Relaxed structures from a DFT study of AlCl3 adsorbed on α-quartz SiO2(0001) with 9.7 geminal silanols per nm²

They can include metastable forms and reference structures, such as a clean host or a free molecule. Learned potentials proposed many of the starting structures, and made any amorphous part.

A slab (AlCl3H28O84Si35), relaxed in r2SCAN+rVV10 with the first 56 atoms held:
151
Lattice="12.8783 0 0 -6.4392 11.153 0 0 0 30" pbc="T T F"
O 4.898 0.035 5
H 0.004 0.703 5.009
O 0.299 1.628 5
H 8.283 2.296 5.009
O 8.578 3.221 5
H 3.683 3.89 5.009
O 3.978 4.815 5
H -0.916 5.483 5.009
O -0.621 6.408 5
H 7.363 7.076 5.009
O 7.658 8.001 5
H 2.764 8.669 5.009
O 3.058 9.595 5
H -1.836 10.263 5.009
H 6.634 0.006 5.192
H 2.035 1.599 5.192
H 10.314 3.192 5.192
H 5.714 4.786 5.192
H 1.115 6.379 5.192
H -3.485 7.972 5.192
H 4.794 9.565 5.192
O 7.541 0.274 5.441
O 2.942 1.867 5.441
O -1.658 3.46 5.441
O 6.621 5.053 5.441
O 2.022 6.647 5.441
O -2.578 8.24 5.441
O 5.701 9.833 5.441
Si 4.106 0.968 6.098
Si -0.493 2.562 6.098
Si 7.786 4.155 6.098
Si 3.187 5.748 6.098
Si -1.413 7.341 6.098
Si 6.866 8.935 6.098
Si 2.267 10.528 6.098
O 9.677 0.513 6.697
O 5.077 2.107 6.697
O 0.478 3.7 6.697
O 8.757 5.293 6.697
O 4.157 6.887 6.697
O -0.442 8.48 6.697
O -5.042 10.073 6.697
O -0.869 1.538 7.291
O 7.41 3.131 7.291
O 2.81 4.724 7.291
O -1.789 6.317 7.291
O 6.49 7.911 7.291
O 1.891 9.504 7.291
O -2.709 11.097 7.291
Si 10.744 0.739 7.89
Si 6.144 2.333 7.89
Si 1.545 3.926 7.89
Si -3.054 5.519 7.89
Si 5.224 7.113 7.89
Si 0.625 8.706 7.89
Si -3.974 10.299 7.89
O 6.622 0.915 8.488
O 2.015 2.502 8.477
O 10.286 4.099 8.492
O 5.706 5.696 8.482
O 1.094 7.283 8.482
O -3.496 8.882 8.486
O 4.779 10.472 8.482
O 10.073 1.577 9.101
O 5.468 3.172 9.095
O 0.869 4.757 9.098
O 9.145 6.354 9.095
O 4.544 7.95 9.095
O -0.048 9.537 9.097
O -4.666 11.128 9.09
Si 1.727 1.47 9.686
Si 10.031 3.07 9.712
Si 5.437 4.668 9.699
Si 0.825 6.254 9.698
Si -3.774 7.848 9.698
Si 4.507 9.446 9.7
Si -0.09 11.031 9.696
O 4.88 0.073 10.343
O 0.278 1.684 10.36
O 8.587 3.269 10.411
O 3.988 4.891 10.375
O -0.63 6.456 10.37
O 7.651 8.061 10.367
O 3.057 9.67 10.375
O 7.476 0.115 10.831
O 2.868 1.696 10.809
O -1.696 3.324 10.82
O 6.583 4.902 10.816
O 1.966 6.494 10.817
O -2.636 8.076 10.823
O 5.651 9.685 10.817
Si 4.165 1.002 11.45
Si -0.404 2.627 11.485
Si 7.856 4.204 11.512
Si 3.276 5.834 11.481
Si -1.34 7.388 11.486
Si 6.946 8.997 11.482
Si 2.341 10.589 11.499
O 5.232 2.117 11.936
O 9.833 0.536 12.026
O 0.694 3.692 11.995
O 4.324 6.95 11.981
O -0.273 8.484 11.991
O -4.861 10.084 11.999
O 8.91 5.282 12.069
O 3.753 0.182 12.777
O -0.859 1.796 12.79
O 7.347 3.358 12.798
O 2.843 4.99 12.789
O -1.783 6.552 12.794
O 6.494 8.153 12.785
O 1.895 9.725 12.789
Si 6.187 2.336 13.215
Si 10.775 0.896 13.3
Si 1.621 4.056 13.276
Si -3.014 5.651 13.331
Si 5.207 7.319 13.293
Si 0.65 8.819 13.281
Si -3.939 10.441 13.287
O 6.956 1.089 13.864
O 2.436 2.796 13.92
O -2.253 4.408 14.027
O 1.403 7.563 13.969
O -3.203 9.195 14.002
O 5.087 10.801 13.997
H 6.536 0.245 14.146
H 4.132 2.924 14.111
O 5.851 6.052 14.071
H 2.022 1.939 14.165
H 1 6.71 14.216
H -3.608 8.329 14.211
H 4.664 9.942 14.206
H 0.646 0.038 14.306
O 1.601 0.224 14.282
O 9.894 1.811 14.328
O 5.107 2.961 14.349
H 10.212 3.55 14.256
H -0.26 4.692 14.324
O 0.695 4.885 14.33
O 8.982 6.579 14.348
H 3.33 8.03 14.282
O 4.281 8.241 14.274
H -1.212 9.521 14.338
O -0.256 9.706 14.313
H 8.948 1.611 14.412
H 8.054 6.326 14.475
H 5.358 5.734 14.85
Al 5.407 3.205 16.171
Cl 7.484 3.631 16.2
Cl 4.201 4.926 16.538
Cl 4.769 1.422 17.07

A slab (AlCl3H28O84Si35), relaxed in r2SCAN+rVV10 with the first 56 atoms held:
151
Lattice="12.8783 0 0 -6.4392 11.153 0 0 0 30" pbc="T T F"
O 4.898 0.035 5
H 0.004 0.703 5.009
O 0.299 1.628 5
H 8.283 2.296 5.009
O 8.578 3.221 5
H 3.683 3.89 5.009
O 3.978 4.815 5
H -0.916 5.483 5.009
O -0.621 6.408 5
H 7.363 7.076 5.009
O 7.658 8.001 5
H 2.764 8.669 5.009
O 3.058 9.595 5
H -1.836 10.263 5.009
H 6.634 0.006 5.192
H 2.035 1.599 5.192
H 10.314 3.192 5.192
H 5.714 4.786 5.192
H 1.115 6.379 5.192
H -3.485 7.972 5.192
H 4.794 9.565 5.192
O 7.541 0.274 5.441
O 2.942 1.867 5.441
O -1.658 3.46 5.441
O 6.621 5.053 5.441
O 2.022 6.647 5.441
O -2.578 8.24 5.441
O 5.701 9.833 5.441
Si 4.106 0.968 6.098
Si -0.493 2.562 6.098
Si 7.786 4.155 6.098
Si 3.187 5.748 6.098
Si -1.413 7.341 6.098
Si 6.866 8.935 6.098
Si 2.267 10.528 6.098
O 9.677 0.513 6.697
O 5.077 2.107 6.697
O 0.478 3.7 6.697
O 8.757 5.293 6.697
O 4.157 6.887 6.697
O -0.442 8.48 6.697
O -5.042 10.073 6.697
O -0.869 1.538 7.291
O 7.41 3.131 7.291
O 2.81 4.724 7.291
O -1.789 6.317 7.291
O 6.49 7.911 7.291
O 1.891 9.504 7.291
O -2.709 11.097 7.291
Si 10.744 0.739 7.89
Si 6.144 2.333 7.89
Si 1.545 3.926 7.89
Si -3.054 5.519 7.89
Si 5.224 7.113 7.89
Si 0.625 8.706 7.89
Si -3.974 10.299 7.89
O 6.626 0.916 8.483
O 2.014 2.503 8.482
O 10.302 4.101 8.487
O 5.698 5.693 8.482
O 1.103 7.288 8.488
O -3.504 8.875 8.477
O 4.767 10.472 8.492
O 10.064 1.574 9.095
O 5.464 3.171 9.094
O 0.872 4.757 9.097
O 9.132 6.348 9.09
O 4.553 7.95 9.101
O -0.051 9.546 9.095
O -4.65 11.13 9.098
Si 1.746 1.474 9.698
Si 10.025 3.068 9.698
Si 5.427 4.666 9.7
Si 0.83 6.251 9.696
Si -3.792 7.843 9.685
Si 4.512 9.444 9.712
Si -0.082 11.041 9.7
O -0.639 6.445 10.342
O 4.908 0.111 10.375
O 0.291 1.675 10.37
O 8.571 3.281 10.368
O 3.978 4.89 10.376
O 7.637 8.057 10.359
O 3.068 9.643 10.412
O 7.503 0.122 10.816
O 2.887 1.714 10.816
O -1.716 3.295 10.823
O 6.572 4.905 10.817
O 1.957 6.487 10.831
O -2.652 8.069 10.809
O 5.664 9.697 10.821
Si -1.354 7.375 11.449
Si 4.197 1.053 11.482
Si -0.42 2.607 11.486
Si 7.867 4.216 11.483
Si 3.261 5.809 11.5
Si 6.955 8.999 11.485
Si 2.337 10.577 11.513
O -0.287 8.49 11.934
O 5.245 2.168 11.983
O 0.647 3.704 11.991
O 8.938 5.303 12
O 4.314 6.91 12.027
O -4.825 10.065 11.994
O 9.83 0.502 12.071
O 3.762 0.209 12.789
O -0.862 1.772 12.794
O 7.414 3.373 12.785
O 2.815 4.945 12.789
O -1.766 6.556 12.777
O 6.5 8.168 12.79
O 1.828 9.731 12.799
Si 0.668 8.707 13.213
Si 10.786 0.87 13.331
Si 6.128 2.538 13.295
Si 1.57 4.038 13.281
Si -3.018 5.66 13.287
Si 5.256 7.269 13.3
Si -3.898 10.428 13.276
O 1.437 7.46 13.862
O -3.083 9.168 13.92
O 2.324 2.782 13.968
O -2.281 4.414 14.002
O 6.007 6.019 13.997
O 5.109 10.779 14.025
O 6.772 1.271 14.074
H 1.017 6.616 14.145
H -1.388 9.295 14.109
H 1.92 1.929 14.216
H 10.192 3.548 14.213
H 5.583 5.161 14.206
H -3.496 8.311 14.166
O 1.615 0.103 14.331
H 4.25 3.249 14.283
O 5.202 3.459 14.276
H -0.291 4.739 14.339
O 0.665 4.924 14.314
H 8.007 6.409 14.307
O 8.962 6.595 14.283
O 4.376 8.183 14.329
O -0.412 9.332 14.348
H 4.696 9.921 14.255
H -5.779 11.063 14.324
O 9.905 1.796 14.352
H 3.431 7.984 14.414
H 8.978 1.542 14.481
H 6.279 0.951 14.851
Al -0.114 9.569 16.171
Cl 1.963 9.99 16.205
Cl 5.122 0.138 16.54
Cl -0.758 7.784 17.061
